Relaxed surfaces of GeO2 (I4/m)

Miller indices refer to the conventional cell with roughly a = 9.8 Å, c = 2.9 Å. A slab's termination, or an adsorbate's site, needn't be the most stable one. Unless it was free, the lattice is the bulk crystal's, which may come from another functional.

A (100) slab (12 Ge and 24 O atoms), relaxed in r2SCAN:
36
Lattice="2.864 0 0 0 9.7531 0 0 0 29.4059" pbc="T T F"
O 0 8.022 7.034
O 1.432 0.465 8.116
Ge 1.432 8.386 8.066
O 1.432 2.837 8.151
Ge 0 1.782 8.439
O 0 8.16 9.404
O 0 1.581 10.26
Ge 0 8.092 11.243
O 1.432 6.861 11.319
O 1.432 9.338 11.402
Ge 1.432 1.434 11.515
O 1.432 3.351 11.842
O 0 1.49 12.73
Ge 0 3.419 13.073
O 0 5.282 13.122
Ge 1.432 6.528 13.227
O 0 7.748 13.177
O 1.432 3.297 14.305
O 1.432 6.456 15.101
O 0 2.005 16.229
Ge 1.432 3.225 16.179
O 0 4.471 16.284
Ge 0 6.334 16.333
O 0 8.263 16.676
O 1.432 6.402 17.564
Ge 1.432 8.319 17.891
O 1.432 0.415 18.004
O 1.432 2.892 18.087
Ge 0 1.662 18.163
O 0 8.172 19.146
O 0 1.593 20.002
Ge 0 7.971 20.966
Ge 1.432 1.367 21.34
O 1.432 6.916 21.254
O 1.432 9.288 21.289
O 0 1.731 22.372

A (100) slab with Ge beyond the crystal's formula (12 Ge and 22 O atoms), relaxed in r2SCAN:
34
Lattice="2.864 0 0 0 9.7531 0 0 0 26.9496" pbc="T T F"
Ge 0 3.33 6.896
O 0 5.26 6.912
O 0 7.64 6.869
Ge 1.432 6.574 7.18
O 1.432 3.256 8.174
O 1.432 6.458 9.021
Ge 1.432 3.219 10.032
O 0 1.986 10.097
O 0 4.46 10.164
Ge 0 6.319 10.264
O 0 8.236 10.608
O 1.432 6.37 11.487
Ge 1.432 8.292 11.837
O 1.432 0.405 11.898
Ge 0 1.647 12.007
O 1.432 2.873 11.955
O 0 8.171 13.072
O 0 1.582 13.878
Ge 0 8.106 14.942
O 1.432 6.88 14.995
Ge 1.432 1.461 15.112
O 1.432 9.348 15.052
O 1.432 3.383 15.463
O 0 1.517 16.342
Ge 0 3.434 16.685
O 0 5.293 16.786
Ge 1.432 6.535 16.918
O 0 7.767 16.853
O 1.432 3.295 17.929
O 1.432 6.497 18.776
Ge 1.432 3.179 19.769
O 0 4.493 20.037
O 0 2.113 20.081
Ge 0 6.423 20.054

A (100) slab with O4 beyond the crystal's formula (16 Ge and 36 O atoms), relaxed in r2SCAN:
52
Lattice="2.864 0 0 0 19.5061 0 0 0 29.4059" pbc="T T F"
O 0 19.146 8.713
O 0 18.043 9.253
O 0 11.389 9.977
O 0 1.647 10.162
Ge 1.432 11.409 11.06
O 1.432 9.365 11.246
Ge 1.432 1.618 11.294
O 1.432 16.743 11.352
O 1.432 19.171 11.388
O 1.432 6.99 11.474
Ge 0 17.977 11.473
Ge 0 8.244 11.606
O 1.432 13.292 11.667
O 1.432 3.541 11.808
O 0 11.35 12.456
O 0 1.623 12.633
Ge 0 13.159 12.867
Ge 0 3.457 13.019
O 0 15.068 13.091
O 0 5.37 13.214
Ge 1.432 16.25 13.288
O 0 17.532 13.284
Ge 1.432 6.538 13.437
O 0 7.849 13.399
O 1.432 13.049 14.147
O 1.432 3.36 14.276
O 1.432 16.146 15.13
O 1.432 6.457 15.259
O 0 11.657 16.007
Ge 1.432 12.968 15.969
O 0 1.974 16.122
Ge 1.432 3.256 16.118
O 0 14.136 16.192
O 0 4.438 16.315
Ge 0 16.049 16.387
Ge 0 6.347 16.539
O 0 17.883 16.773
O 0 8.156 16.95
O 1.432 15.965 17.598
O 1.432 6.214 17.739
Ge 0 11.262 17.8
Ge 0 1.529 17.933
O 1.432 12.516 17.932
O 1.432 0.335 18.018
O 1.432 2.763 18.053
Ge 1.432 17.888 18.112
O 1.432 10.141 18.16
Ge 1.432 8.097 18.346
O 0 17.859 19.244
O 0 8.117 19.429
O 0 1.463 20.153
O 0 0.36 20.693

A (100) slab with O4 beyond the crystal's formula (16 Ge and 36 O atoms, net moment 4 μB), relaxed in r2SCAN:
52
Lattice="2.864 0 0 0 19.5061 0 0 0 29.4059" pbc="T T F"
O 0 18.805 8.223
O 0 17.843 8.95
O 0 1.667 10.048
O 0 11.432 10.004
Ge 1.432 1.678 11.141
Ge 1.432 11.439 11.089
O 1.432 9.395 11.254
O 1.432 19.154 11.299
O 1.432 7.015 11.44
O 1.432 16.758 11.419
Ge 0 8.264 11.594
Ge 0 18.004 11.566
O 1.432 3.576 11.737
O 1.432 13.325 11.709
O 0 1.631 12.525
O 0 11.374 12.483
Ge 0 3.439 12.938
Ge 0 13.18 12.907
O 0 15.097 13.149
O 0 5.365 13.172
Ge 1.432 6.526 13.398
O 0 7.842 13.379
Ge 1.432 16.266 13.367
O 0 17.571 13.357
O 1.432 3.342 14.208
O 1.432 13.068 14.182
O 1.432 6.438 15.224
O 1.432 16.164 15.197
O 0 1.935 16.049
Ge 1.432 3.24 16.039
O 0 11.664 16.027
Ge 1.432 12.98 16.008
O 0 14.141 16.234
O 0 4.409 16.257
Ge 0 6.327 16.498
Ge 0 16.067 16.468
O 0 8.132 16.923
O 0 17.875 16.88
O 1.432 6.182 17.697
O 1.432 15.93 17.669
Ge 0 1.502 17.84
Ge 0 11.242 17.812
O 1.432 2.748 17.987
O 1.432 12.492 17.966
O 1.432 0.352 18.107
O 1.432 10.112 18.152
Ge 1.432 8.068 18.317
Ge 1.432 17.828 18.265
O 0 8.074 19.402
O 0 17.839 19.357
O 0 1.663 20.456
O 0 0.701 21.183

A (100) slab with Ge beyond the crystal's formula (10 Ge and 18 O atoms), relaxed in r2SCAN:
28
Lattice="2.864 0 0 0 9.7531 0 0 0 25.233" pbc="T T F"
Ge 0 6.014 7.189
O 0 8.039 7.324
O 1.432 2.695 8.397
O 1.432 6.271 8.42
O 1.432 0.326 8.482
Ge 1.432 8.203 8.535
Ge 0 1.632 8.739
O 0 8.205 9.792
O 0 1.576 10.583
Ge 0 8.101 11.634
O 1.432 6.877 11.687
Ge 1.432 1.443 11.838
O 1.432 9.348 11.776
O 1.432 3.363 12.173
O 0 1.513 13.06
Ge 0 3.433 13.395
O 0 5.281 13.457
O 0 7.753 13.546
Ge 1.432 6.529 13.599
O 1.432 3.301 14.651
O 1.432 6.424 15.441
Ge 1.432 3.245 16.494
Ge 0 6.426 16.698
O 0 2.181 16.836
O 0 4.551 16.751
O 0 8.358 16.813
O 1.432 6.59 17.909
Ge 1.432 8.615 18.044
